Relaxed structures from a DFT study of these cases:
- HfCl4 adsorbed on a full inhibitor layer of butyltrihydroxysilane (bound by Si(nBu)(OH)3 → SiC4H11O3* + ½ H2; 5.4 per nm²) on bare W(110)
- the reaction [C4H11O3Si]H* + HfCl4 → [C4H11O3Si]HfCl3* + HCl at a full inhibitor layer of butyltrihydroxysilane (bound by Si(nBu)(OH)3 → SiC4H11O3* + ½ H2; 5.4 per nm²) on bare W(110)
- the reaction HfCl4 → HfCl3* + Cl* at a full inhibitor layer of butyltrihydroxysilane (bound by Si(nBu)(OH)3 → SiC4H11O3* + ½ H2; 5.4 per nm²) on bare W(110)
- HfCl4 adsorbed on a full inhibitor layer of butyltrihydroxysilane (bound by Si(nBu)(OH)3 → SiC4H11O3* + ½ H2; 5.4 per nm²), less one molecule per cell, on bare W(110)
- the reaction [C4H10O3Si]H* + HfCl4 → [C4H10O3Si]HfCl3* + HCl at a full inhibitor layer of butyltrihydroxysilane (bound by Si(nBu)(OH)3 → SiC4H11O3* + ½ H2; 5.4 per nm²), less one molecule per cell, on bare W(110)
- the reaction HfCl4 → HfCl3* + Cl* at a full inhibitor layer of butyltrihydroxysilane (bound by Si(nBu)(OH)3 → SiC4H11O3* + ½ H2; 5.4 per nm²), less one molecule per cell, on bare W(110)

They can include metastable forms and reference structures, such as a clean host or a free molecule. Learned potentials proposed many of the starting structures, and made any amorphous part.

A slab (C32H88O24Si8W84), relaxed in r2SCAN+rVV10 with the first 42 atoms held:
236
Lattice="12.9382 0 0 -5.9863 11.47 0 0 0 30" pbc="T T F"
W 3.862 0.273 6
W 11.586 0.819 6
W 6.373 1.365 6
W 1.159 1.912 6
W 8.883 2.458 6
W 3.669 3.004 6
W -1.545 3.55 6
W 6.179 4.096 6
W 0.965 4.643 6
W 8.69 5.189 6
W 3.476 5.735 6
W -1.738 6.281 6
W 5.986 6.827 6
W 0.772 7.374 6
W 8.497 7.92 6
W 3.283 8.466 6
W -1.931 9.012 6
W 5.793 9.558 6
W 0.579 10.104 6
W -4.635 10.651 6
W 3.09 11.197 6
W 0 0 8.235
W 7.724 0.546 8.235
W 2.51 1.092 8.235
W 10.235 1.639 8.235
W 5.021 2.185 8.235
W -0.193 2.731 8.235
W 7.531 3.277 8.235
W 2.317 3.823 8.235
W 10.042 4.37 8.235
W 4.828 4.916 8.235
W -0.386 5.462 8.235
W 7.338 6.008 8.235
W 2.124 6.554 8.235
W -3.09 7.101 8.235
W 4.635 7.647 8.235
W -0.579 8.193 8.235
W 7.145 8.739 8.235
W 1.931 9.285 8.235
W -3.283 9.832 8.235
W 4.441 10.378 8.235
W -0.772 10.924 8.235
W 3.278 8.47 10.445
W 3.86 0.249 10.468
W 11.591 0.829 10.459
W 6.389 1.365 10.465
W 1.166 1.914 10.46
W 8.894 2.474 10.471
W 3.672 2.994 10.455
W -1.547 3.563 10.475
W 6.191 4.102 10.481
W 0.96 4.646 10.469
W 8.683 5.172 10.469
W 3.479 5.733 10.458
W -1.751 6.285 10.477
W 5.985 6.82 10.469
W 0.763 7.377 10.464
W 8.494 7.92 10.485
W -1.933 9.016 10.46
W 5.795 9.552 10.463
W 0.571 10.097 10.47
W -4.626 10.651 10.481
W 3.091 11.202 10.467
W 7.766 0.563 12.617
W 5.029 2.13 12.609
W -0.157 2.722 12.638
W 4.837 4.888 12.633
W 2.128 6.575 12.617
W -3.112 7.103 12.589
W 4.429 10.401 12.622
W -0.76 10.877 12.642
W 6.95 11.465 12.633
W 2.518 1.106 12.677
W 10.274 1.668 12.66
W 7.522 3.303 12.717
W 2.328 3.836 12.667
W 10.042 4.39 12.709
W -0.37 5.448 12.69
W 7.305 6.04 12.728
W 4.597 7.644 12.664
W -0.6 8.164 12.676
W 7.092 8.752 12.655
W 1.922 9.287 12.666
W -3.312 9.818 12.772
O 2.504 1.304 14.739
O 4.945 2.011 14.837
O -0.076 2.507 14.838
O 7.287 3.204 14.825
O 2.37 3.98 14.791
O -0.008 5.318 14.831
O 6.976 6.207 14.782
O 2.211 6.611 14.821
O 4.504 7.508 14.756
O 1.956 9.356 14.754
O -3.674 9.895 14.791
O 4.191 10.473 14.84
O 10.439 1.666 14.919
O 4.828 4.608 14.916
O -0.419 8.221 14.879
H -5 10.722 14.906
O -5.729 11.435 14.922
O 8.002 0.733 15.049
H 7.788 1.734 15.048
H 3.957 1.833 14.998
H -1.011 2.17 15.019
O 10.108 4.156 14.986
H 3.837 4.341 14.982
H 3.174 6.943 14.989
O 6.764 8.756 14.994
H 3.466 9.781 14.953
O -0.341 10.803 14.997
H 6.174 0.146 15.095
H 10.142 3.147 15.071
H 6.208 9.547 15.109
Si 1.038 1.383 15.39
Si 5.791 3.335 15.414
Si 1.547 5.221 15.411
Si 5.967 7.328 15.412
H -1.296 8.163 15.374
Si 9.592 0.43 15.508
H -0.698 5.486 15.526
H 8.091 6.226 15.492
Si 0.535 9.436 15.478
O 8.949 6.299 16.134
H -1.741 11.254 16.115
H -3.098 7.537 16.214
Si -3.256 9.705 16.33
Si 9.861 4.999 16.372
O -2.418 8.261 16.418
O -1.609 5.657 16.807
O -2.348 10.968 16.816
H -1.643 6.608 17.002
H 3.761 2.48 17.14
C 1.082 1.593 17.23
C 5.904 6.961 17.236
H -0.513 3.032 17.332
C 5.807 3.145 17.259
C 1.489 5.221 17.27
H 5.356 6.008 17.265
H 2.42 7.165 17.305
C 0.628 9.232 17.333
H 3.118 10.461 17.274
C 3.739 11.371 17.291
H 6.348 2.203 17.445
H 1.88 2.308 17.444
H 4.762 10.971 17.355
H 8.556 3.241 17.513
H 6.929 6.689 17.514
H 0.009 8.345 17.526
H 1.65 8.901 17.546
H 11.909 1.383 17.616
H 1.736 4.224 17.638
H 0.451 5.39 17.568
H 8.008 8.498 17.584
H 7.575 10.195 17.618
H 1.41 0.664 17.699
C -4.516 9.506 17.673
C -0.229 2.1 17.831
C 4.392 3.043 17.833
H 6.384 3.929 17.756
C 9.356 3.935 17.781
H 3.964 4.048 17.89
C 2.379 6.273 17.935
H 10.229 3.322 18.027
H 3.41 5.914 17.985
H 4.3 8.169 18.083
H -0.713 10.765 18.068
C 5.332 7.886 18.314
C 0.235 10.311 18.349
H 5.901 8.82 18.358
H 0.981 11.113 18.35
H 8.437 1.13 18.549
C 9.423 0.653 18.582
H 10.139 1.463 18.728
H 7.97 5.216 18.835
C 8.961 4.779 19.004
H -2.851 9.055 18.987
C -3.782 9.636 19.019
H 4.541 1.309 19.072
H 9.645 5.631 19.118
C 4.3 2.369 19.198
H -3.466 10.676 19.166
C -0.162 2.349 19.335
C 1.911 6.672 19.33
H 0.859 6.968 19.271
H 3.258 2.407 19.539
H 0.628 3.081 19.529
H 4.789 6.277 19.617
H 2.457 7.567 19.642
H -1.095 2.82 19.665
C 5.393 7.188 19.674
H -0.622 8.911 19.729
H 2.749 10.408 19.674
H 4.475 10.643 19.724
H 6.42 6.843 19.832
C 0.096 9.74 19.76
C 3.52 11.179 19.776
H 12.287 0.329 19.941
H 1.077 0.674 19.946
H 6.262 2.85 19.982
H 1.505 4.695 20.127
H 8.078 8.116 20.072
H 1.043 9.297 20.083
C 0.095 1.097 20.16
C 5.211 2.983 20.249
H 8.353 3.081 20.167
C -4.599 9.171 20.213
H 7.393 9.72 20.235
C 8.946 3.99 20.307
H 5.036 4.058 20.352
C 2.068 5.592 20.389
H 9.962 3.648 20.531
H 3.112 5.299 20.515
H -1.375 11.118 20.555
H 6.277 0.174 20.778
H 3.932 8.376 20.771
C -0.365 10.771 20.779
C 4.957 8.015 20.875
H 5.597 8.889 21.01
C 9.381 0.399 21.125
H 8.428 0.927 21.216
H 0.055 1.306 21.23
H 5.06 2.522 21.228
H 10.177 1.135 21.263
H 7.364 5.098 21.288
H 1.702 5.936 21.359
C 8.397 4.793 21.477
H -2.919 8.801 21.53
C -3.867 9.345 21.536
H 8.987 5.699 21.642
H -3.639 10.397 21.725
H 5.008 7.424 21.792
H -0.372 10.36 21.791
H 3.456 11.151 21.945
H 8.409 4.214 22.402
H -4.459 8.974 22.376

A slab (C32Cl3H87HfO24Si8W84), relaxed in r2SCAN+rVV10 with the first 42 atoms held:
239
Lattice="12.9382 0 0 -5.9863 11.47 0 0 0 32.5" pbc="T T F"
W 3.862 0.273 6
W 11.586 0.819 6
W 6.373 1.365 6
W 1.159 1.912 6
W 8.883 2.458 6
W 3.669 3.004 6
W -1.545 3.55 6
W 6.179 4.096 6
W 0.965 4.643 6
W 8.69 5.189 6
W 3.476 5.735 6
W -1.738 6.281 6
W 5.986 6.827 6
W 0.772 7.374 6
W 8.497 7.92 6
W 3.283 8.466 6
W -1.931 9.012 6
W 5.793 9.558 6
W 0.579 10.104 6
W -4.635 10.651 6
W 3.09 11.197 6
W 0 0 8.235
W 7.724 0.546 8.235
W 2.51 1.092 8.235
W 10.235 1.639 8.235
W 5.021 2.185 8.235
W -0.193 2.731 8.235
W 7.531 3.277 8.235
W 2.317 3.823 8.235
W 10.042 4.37 8.235
W 4.828 4.916 8.235
W -0.386 5.462 8.235
W 7.338 6.008 8.235
W 2.124 6.554 8.235
W -3.09 7.101 8.235
W 4.635 7.647 8.235
W -0.579 8.193 8.235
W 7.145 8.739 8.235
W 1.931 9.285 8.235
W -3.283 9.832 8.235
W 4.441 10.378 8.235
W -0.772 10.924 8.235
W 3.283 8.469 10.442
W 3.856 0.255 10.463
W 11.586 0.829 10.465
W 6.391 1.366 10.471
W 1.16 1.917 10.461
W 8.885 2.46 10.459
W 3.667 2.998 10.453
W -1.549 3.56 10.468
W 6.195 4.101 10.493
W 0.958 4.649 10.473
W 8.683 5.166 10.47
W 3.481 5.733 10.46
W -1.742 6.298 10.464
W 5.994 6.813 10.477
W 0.764 7.377 10.462
W 8.495 7.915 10.49
W -1.933 9.023 10.461
W 5.798 9.55 10.463
W 0.571 10.099 10.464
W -4.629 10.65 10.479
W 3.094 11.206 10.476
W 7.771 0.566 12.628
W 5.012 2.135 12.603
W 10.024 4.389 12.594
W 4.838 4.888 12.634
W 2.118 6.577 12.611
W -3.098 7.093 12.593
W 4.438 10.403 12.623
W 6.948 11.458 12.63
W 2.499 1.107 12.667
W 10.268 1.7 12.699
W -0.167 2.73 12.653
W 2.313 3.845 12.675
W -0.397 5.447 12.7
W 4.612 7.636 12.664
W -0.593 8.164 12.669
W 7.097 8.736 12.658
W 1.922 9.292 12.653
W -0.759 10.891 12.653
W 7.531 3.296 12.765
W 7.341 6.023 12.799
W -3.306 9.817 12.758
O 2.482 1.289 14.741
O 4.522 7.466 14.728
O 1.935 9.396 14.714
O 4.876 2.017 14.768
O -0.091 2.491 14.827
O 2.345 4.007 14.806
O 7.078 6.188 14.838
O 2.184 6.639 14.794
O -3.633 9.879 14.791
O 4.21 10.464 14.82
O -0.422 10.822 14.839
O 10.509 1.703 14.935
O 7.245 3.185 14.855
O 4.82 4.609 14.899
O -0.052 5.37 14.924
O -0.385 8.192 14.868
H 3.427 9.829 14.925
H -5.023 10.704 14.909
O -5.743 11.414 14.908
H 3.89 1.825 14.954
H -1.067 2.144 14.99
H 3.825 4.37 14.977
H 3.153 6.946 14.97
O 6.747 8.73 15.012
O 8.113 0.673 15.147
H 6.137 9.486 15.094
H 7.827 1.632 15.155
Si 1.011 1.368 15.382
Si 5.735 3.293 15.397
Si 1.533 5.259 15.424
Si 5.987 7.267 15.399
H -1.227 8.022 15.382
Si 0.484 9.517 15.375
Si 9.717 0.444 15.543
H -0.797 5.088 15.5
H -1.136 11.093 15.454
H 8.204 5.997 15.922
H 10.618 3.649 15.98
Si -3.292 9.503 16.303
H -3.047 7.312 16.447
O -2.436 8.092 16.402
O -2.094 4.454 16.481
O 8.806 6.132 16.733
O -2.268 10.716 16.796
H 3.971 1.701 17.021
H 5.162 5.897 17.088
C 1.041 1.553 17.228
C 5.619 3.056 17.235
H -0.235 3.273 17.188
C 5.724 6.838 17.193
H 0.171 6.906 17.246
C 0.549 9.527 17.225
H 5.158 11.054 17.216
C 1.69 5.366 17.273
H 7.463 10.088 17.321
H 3.593 10.334 17.25
C 4.091 11.316 17.287
H 8.11 3.11 17.445
H 3.494 3.34 17.398
H 2.659 5.863 17.436
H 1.97 2.067 17.47
H 6.346 2.275 17.486
Si 9.666 4.998 17.502
H 7.838 8.392 17.499
H 1.426 8.926 17.495
H 5.822 0.071 17.622
H 11.875 1.815 17.625
C 4.23 2.565 17.636
H 6.688 6.539 17.618
H -0.314 8.954 17.578
C -4.664 9.391 17.555
H 1.114 0.575 17.71
H 1.787 4.377 17.723
H -1.957 10.666 17.705
H 1.552 11.368 17.665
C -0.129 2.364 17.777
H 5.907 3.95 17.792
H 4.006 8.009 17.832
C 0.571 6.169 17.948
C 0.631 10.866 17.954
C 8.755 3.561 18.201
H -0.263 5.496 18.163
C 4.99 7.705 18.214
H 9.533 2.826 18.416
H 5.545 8.629 18.399
C 9.808 0.43 18.67
H 8.796 0.828 18.736
O -2.618 5.758 18.826
H 10.479 1.267 18.879
H 1.877 7.492 19.02
C -4.141 9.642 18.974
H -3.635 10.615 19.023
C 4.09 2.157 19.098
H 3.179 1.559 19.218
C 0.01 2.778 19.235
C 0.982 6.893 19.227
H -3.371 8.897 19.223
H 0.868 3.452 19.324
H 7.218 4.616 19.341
H 4.157 6.071 19.314
H 4.921 1.498 19.358
H -0.867 3.373 19.51
C 8.01 3.875 19.492
C 4.833 6.909 19.513
H 0.199 7.609 19.488
H -1.148 9.361 19.541
H 3.386 9.988 19.519
C 0.561 10.702 19.472
H 6.701 2.211 19.725
H 5.805 6.455 19.743
H 6.955 10.36 19.749
H 5.047 10.466 19.666
C 4.026 10.845 19.749
H -1.563 11.068 19.725
H 3.162 3.938 19.836
H 1.285 9.942 19.785
H 6.852 0.159 19.961
H 1.091 1.074 20.01
H 4.914 3.969 19.96
C 7.718 9.635 20.043
C -0.818 10.309 19.969
C 4.037 3.329 20.057
H 7.226 8.659 20.059
H 12.284 0.946 20.195
C 0.185 1.643 20.226
H 8.711 4.353 20.192
C 7.503 2.688 20.29
H 2.121 5.364 20.26
H 8.312 1.961 20.366
C 1.252 5.998 20.424
H 0.406 5.34 20.639
H 3.371 8.105 20.605
Hf -2.783 5.916 20.742
C 4.36 7.664 20.745
H 5.05 8.471 21.003
H 3.968 3.007 21.098
H -0.839 10.187 21.052
H 0.267 2.018 21.248
C 3.773 11.316 21.173
H 8.701 0.05 21.349
H 1.442 6.587 21.322
H 10.314 0.762 21.398
C -4.691 9.985 21.426
H -4.24 10.98 21.432
Cl 8.076 6.573 21.554
H 4.301 6.992 21.604
C 7.037 3.05 21.694
H 6.306 3.859 21.686
Cl -1.439 7.537 21.71
H -3.926 9.276 21.749
Cl 10.8 3.969 21.85
H 4.08 10.558 21.896
H 6.577 2.188 22.184
H 7.451 9.977 22.173
H 7.879 3.371 22.309

A slab (C28Cl4H77HfO21Si7W84), relaxed in r2SCAN+rVV10 with the first 42 atoms held:
222
Lattice="12.9382 0 0 -5.9863 11.47 0 0 0 32.5" pbc="T T F"
W 3.862 0.273 6
W 11.586 0.819 6
W 6.373 1.365 6
W 1.159 1.912 6
W 8.883 2.458 6
W 3.669 3.004 6
W -1.545 3.55 6
W 6.179 4.096 6
W 0.965 4.643 6
W 8.69 5.189 6
W 3.476 5.735 6
W -1.738 6.281 6
W 5.986 6.827 6
W 0.772 7.374 6
W 8.497 7.92 6
W 3.283 8.466 6
W -1.931 9.012 6
W 5.793 9.558 6
W 0.579 10.104 6
W -4.635 10.651 6
W 3.09 11.197 6
W 0 0 8.235
W 7.724 0.546 8.235
W 2.51 1.092 8.235
W 10.235 1.639 8.235
W 5.021 2.185 8.235
W -0.193 2.731 8.235
W 7.531 3.277 8.235
W 2.317 3.823 8.235
W 10.042 4.37 8.235
W 4.828 4.916 8.235
W -0.386 5.462 8.235
W 7.338 6.008 8.235
W 2.124 6.554 8.235
W -3.09 7.101 8.235
W 4.635 7.647 8.235
W -0.579 8.193 8.235
W 7.145 8.739 8.235
W 1.931 9.285 8.235
W -3.283 9.832 8.235
W 4.441 10.378 8.235
W -0.772 10.924 8.235
W 3.85 0.255 10.466
W 11.586 0.809 10.451
W 6.387 1.367 10.465
W 1.168 1.923 10.451
W 8.896 2.467 10.469
W 3.679 3.001 10.454
W -1.538 3.553 10.471
W 6.19 4.098 10.463
W 0.978 4.659 10.456
W 8.696 5.191 10.481
W 3.479 5.742 10.466
W -1.743 6.281 10.476
W 5.982 6.829 10.465
W 0.763 7.378 10.479
W 8.498 7.925 10.487
W 3.271 8.474 10.463
W -1.946 8.995 10.491
W 5.774 9.548 10.456
W 0.572 10.102 10.472
W -4.639 10.643 10.47
W 3.089 11.203 10.49
W 12.927 0.017 12.578
W 7.759 0.568 12.635
W 2.511 1.075 12.636
W 5.05 2.152 12.595
W -0.16 2.708 12.561
W 4.843 4.894 12.63
W 7.276 6.02 12.639
W 7.102 8.788 12.64
W -0.775 10.903 12.626
W 10.294 1.68 12.719
W 7.539 3.306 12.706
W 2.352 3.794 12.65
W 10.068 4.378 12.67
W -0.322 5.427 12.663
W 2.145 6.563 12.652
W -3.134 7.095 12.746
W 4.61 7.651 12.693
W -0.632 8.156 12.665
W 1.879 9.276 12.71
W 4.417 10.41 12.661
W -3.324 9.835 12.764
O 10.36 1.761 14.821
O 7.384 3.264 14.817
O 0.073 5.02 14.803
O 4.641 7.548 14.769
O 1.759 9.336 14.811
O 2.694 1.172 14.924
O 5.129 2.037 14.901
O 2.443 3.78 14.858
O 10.146 4.375 14.948
O 4.884 4.637 14.904
O 7.082 6.195 14.879
O 2.247 6.463 14.93
O -3.472 6.9 14.882
O 7.017 8.776 14.892
O -3.389 9.904 14.889
O 4.1 10.515 14.92
O -0.554 10.927 14.869
O 7.939 0.724 14.973
H 7.724 1.717 15.009
H 3.927 4.305 14.984
H 8.071 6.508 14.952
O -0.775 8.444 15.037
H -1.692 8.817 15.017
H 5.654 0.38 15.104
H 4.195 1.793 15.121
H 2.296 2.067 15.094
H 3.168 6.813 15.106
H 7.969 8.872 15.121
H 3.387 9.835 15.052
H 12.774 0.192 15.17
H 10.189 3.408 15.186
Si 5.914 3.429 15.433
Si 1.598 5.026 15.449
Si 6.111 7.455 15.4
Si 9.544 0.536 15.452
H -0.577 5.422 15.462
Si 0.339 9.653 15.468
Si -3.794 11.229 15.712
Si -2.915 5.751 15.864
H -1.131 7.084 15.959
C 0.402 0.057 16.109
O -1.407 6.227 16.368
H 6.898 10.652 16.582
H -0.726 1.785 16.768
H 0.995 2.053 16.803
C 0.225 1.296 17.008
O -2.913 11.337 17.103
H 8.026 5.449 17.249
C 5.972 7.413 17.246
C 9.687 0.471 17.297
H 3.79 2.853 17.293
C 5.885 3.395 17.286
C 1.353 4.922 17.289
H 4.03 8.377 17.333
C 0.37 9.764 17.329
H 0.363 4.462 17.409
H 10.701 0.114 17.506
H 5.338 0.198 17.537
C 9.094 5.551 17.453
H 5.648 6.402 17.53
H 6.316 2.435 17.597
H 4.107 4.544 17.645
H 5.373 9.455 17.617
H -2.809 10.544 17.633
H 7.081 0.294 17.681
H 10.211 2.507 17.748
H 2.052 4.195 17.707
H 6.537 4.166 17.705
H 0.713 6.949 17.678
H 6.96 7.545 17.697
H -0.447 9.121 17.685
H 1.288 9.288 17.693
H 3.044 11.15 17.676
H 8.488 2.226 17.754
C 4.465 3.525 17.84
C 5.005 8.445 17.834
H 9.4 4.619 17.94
H -3.849 7.677 17.887
C 9.446 1.779 18.048
C 0.227 11.159 17.953
C 1.385 6.206 18.118
H 2.389 6.651 18.095
C 9.351 6.737 18.397
C 0.262 0.963 18.497
H -2.514 6.81 18.606
H 12.411 0.234 18.718
H 1.209 0.469 18.738
H -0.776 2.788 19.053
H 0.964 2.839 19.342
C 4.33 3.221 19.328
C 4.817 8.292 19.339
C 0.085 2.193 19.371
H 2.991 9.452 19.449
H 4.643 2.187 19.507
H 7.53 6.468 19.521
H 4.361 7.315 19.541
H -1.506 9.633 19.523
C 0.095 11.114 19.478
C 9.473 1.612 19.564
H 3.27 3.264 19.603
H -0.007 5.441 19.555
C 0.963 5.954 19.563
C 8.591 6.656 19.717
H -2.057 11.311 19.671
H 5.799 8.275 19.828
H 4.448 10.369 19.812
H 6.25 0.647 19.887
H 8.701 0.891 19.853
H 10.428 1.164 19.86
C 3.966 9.398 19.94
H 0.889 10.481 19.891
H 8.335 3.4 20.008
H 6.19 4.117 20.017
H 1.67 5.254 20.027
H 0.139 7.915 19.966
H -4.556 8.799 20
C -1.264 10.611 19.952
H 10.082 3.622 20.106
H 4.803 5.203 20.066
C 5.119 4.167 20.221
C 9.269 2.92 20.312
H 8.952 5.792 20.283
H -0.097 1.923 20.414
C 0.865 7.221 20.398
H 1.825 7.738 20.446
C 8.748 7.923 20.547
H -3.14 8.104 20.792
H 3.796 9.251 21.009
H -1.296 10.498 21.037
H 4.974 3.93 21.277
H 9.232 2.769 21.393
H 0.551 7.005 21.421
H 8.192 7.866 21.484
Cl 6.632 10.827 21.9
Cl 2.692 1.656 22.092
Hf 0.649 1.126 23.031
Cl -0.753 2.965 23.064
Cl 1.013 0.465 25.206

A slab (C28Cl4H77HfO21Si7W84), relaxed in r2SCAN+rVV10 with the first 42 atoms held:
222
Lattice="12.9382 0 0 -5.9863 11.47 0 0 0 32.5" pbc="T T F"
W 3.862 0.273 6
W 11.586 0.819 6
W 6.373 1.365 6
W 1.159 1.912 6
W 8.883 2.458 6
W 3.669 3.004 6
W -1.545 3.55 6
W 6.179 4.096 6
W 0.965 4.643 6
W 8.69 5.189 6
W 3.476 5.735 6
W -1.738 6.281 6
W 5.986 6.827 6
W 0.772 7.374 6
W 8.497 7.92 6
W 3.283 8.466 6
W -1.931 9.012 6
W 5.793 9.558 6
W 0.579 10.104 6
W -4.635 10.651 6
W 3.09 11.197 6
W 0 0 8.235
W 7.724 0.546 8.235
W 2.51 1.092 8.235
W 10.235 1.639 8.235
W 5.021 2.185 8.235
W -0.193 2.731 8.235
W 7.531 3.277 8.235
W 2.317 3.823 8.235
W 10.042 4.37 8.235
W 4.828 4.916 8.235
W -0.386 5.462 8.235
W 7.338 6.008 8.235
W 2.124 6.554 8.235
W -3.09 7.101 8.235
W 4.635 7.647 8.235
W -0.579 8.193 8.235
W 7.145 8.739 8.235
W 1.931 9.285 8.235
W -3.283 9.832 8.235
W 4.441 10.378 8.235
W -0.772 10.924 8.235
W 3.851 0.255 10.468
W 11.585 0.808 10.45
W 6.387 1.367 10.466
W 1.168 1.923 10.451
W 8.895 2.466 10.469
W 3.679 3.001 10.455
W -1.536 3.552 10.47
W 6.19 4.098 10.464
W 0.979 4.658 10.455
W 8.696 5.19 10.478
W 3.479 5.742 10.467
W -1.744 6.28 10.475
W 5.982 6.83 10.465
W 0.763 7.377 10.478
W 8.499 7.925 10.487
W 3.271 8.474 10.463
W -1.946 8.995 10.489
W 5.774 9.548 10.455
W 0.571 10.101 10.473
W -4.638 10.643 10.469
W 3.088 11.202 10.49
W 12.926 0.019 12.576
W 7.756 0.567 12.635
W 2.511 1.077 12.639
W 5.052 2.153 12.597
W -0.159 2.708 12.559
W 4.843 4.896 12.631
W 7.277 6.021 12.638
W 7.103 8.79 12.64
W -0.78 10.898 12.628
W 10.292 1.675 12.718
W 7.539 3.306 12.706
W 2.351 3.795 12.653
W 10.073 4.372 12.664
W -0.322 5.427 12.663
W 2.147 6.565 12.65
W -3.133 7.093 12.744
W 4.613 7.652 12.696
W -0.632 8.154 12.66
W 1.878 9.277 12.709
W 4.416 10.409 12.661
W -3.325 9.836 12.766
O 10.351 1.752 14.834
O 7.385 3.269 14.818
O 0.07 5.052 14.808
O 4.653 7.559 14.779
O 1.76 9.334 14.815
O 2.692 1.168 14.919
O 5.131 2.036 14.894
O 2.438 3.795 14.857
O 10.181 4.349 14.904
O 4.886 4.638 14.907
O 7.087 6.204 14.856
O 2.253 6.478 14.921
H 8.083 6.508 14.941
O -3.471 6.872 14.89
O 7.023 8.788 14.89
O -3.41 9.929 14.881
O 4.106 10.515 14.908
O -0.572 10.913 14.906
O 7.935 0.722 14.99
H 7.73 1.715 15.016
H 3.927 4.311 14.989
O -0.775 8.413 15.037
H -1.694 8.774 15.003
H 5.693 0.36 15.099
H 4.197 1.787 15.11
H 2.296 2.061 15.096
H 10.204 3.378 15.146
H 3.173 6.826 15.105
H 7.972 8.896 15.125
H 3.414 9.819 15.053
H 12.773 0.24 15.167
Si 5.914 3.428 15.434
Si 1.599 5.046 15.446
Si 6.128 7.462 15.4
Si 9.541 0.525 15.468
H -0.585 5.421 15.477
Si 0.335 9.625 15.466
Si -3.824 11.236 15.732
Si -2.935 5.696 15.855
H -1.176 7.05 16.009
C 0.383 0.12 16.119
O -1.45 6.192 16.409
H 6.866 10.731 16.608
H -0.784 1.832 16.744
H 0.925 2.162 16.713
C 0.192 1.389 16.976
H 3.759 2.915 17.215
H 7.981 5.62 17.193
C 6.042 7.37 17.249
H -2.2 10.752 17.184
O -3.035 11.227 17.177
C 9.709 0.366 17.308
C 5.88 3.366 17.286
C 1.361 4.949 17.285
C 0.357 9.716 17.33
H 0.383 4.467 17.41
C 9.015 5.324 17.376
H 4.143 8.417 17.371
H 10.746 0.045 17.46
H 8.975 4.239 17.517
H 5.73 6.344 17.493
H 5.421 0.209 17.583
H 6.303 2.394 17.572
H 3.124 10.971 17.624
H 7.154 0.208 17.682
H 6.537 4.119 17.726
H 2.078 4.24 17.703
H 4.144 4.544 17.739
H 0.636 6.938 17.7
H 7.044 7.483 17.68
H -0.481 9.099 17.686
H 1.256 9.201 17.691
C 4.456 3.496 17.834
H 10.098 2.388 17.942
C 5.092 8.362 17.92
H 5.524 9.369 17.868
H 2.342 6.731 18.048
C 0.286 11.107 17.973
H 8.41 1.947 18.052
C 1.364 6.234 18.112
C 9.426 1.564 18.212
C 0.281 1.111 18.475
H -3.2 7.062 18.471
C 9.548 5.995 18.648
H 12.505 0.314 18.717
H 1.272 0.708 18.705
H -2.411 5.566 18.896
H -0.899 2.858 19.004
H 4.495 1.971 19.341
C 0.003 2.335 19.336
H 0.828 3.045 19.292
C 4.284 3.044 19.281
H 4.231 7.087 19.421
C 4.816 8.014 19.379
C 0.185 11.056 19.498
H 3.231 3.156 19.563
H 0.074 5.393 19.598
C 1.013 5.958 19.571
H 3.156 9.387 19.6
H -1.357 9.515 19.628
H -1.974 11.163 19.647
C 9.612 1.224 19.688
H 7.721 6.46 19.685
H 10.632 0.855 19.835
C 8.614 5.847 19.844
H 8.952 0.389 19.943
H 6.331 0.593 19.902
H 8.263 4.813 19.895
H 5.764 7.799 19.884
Cl -4.722 9.499 19.925
H 0.998 10.435 19.89
H 1.775 5.298 20.005
H 0.09 7.864 20.008
C -1.156 10.526 19.992
H 6.22 3.643 20.059
C 4.093 9.134 20.105
H 4.706 10.037 20.116
H 4.974 4.878 20.216
C 5.16 3.801 20.267
H -0.144 2.073 20.387
H 9.979 3.247 20.375
C 0.871 7.215 20.413
H 1.799 7.787 20.432
C 9.353 2.388 20.628
H 8.31 2.71 20.576
H -3.242 7.237 21.11
H 3.86 8.878 21.14
H -1.186 10.489 21.083
C 9.285 6.225 21.156
H 4.973 3.477 21.293
H -2.825 5.546 21.378
H 0.603 6.979 21.445
H 9.563 2.117 21.664
Cl 2.477 1.192 21.786
Hf -4.708 10.692 21.905
H 8.589 6.187 21.996
Cl 6.061 11.223 22.486
Cl -3.778 9.364 23.542
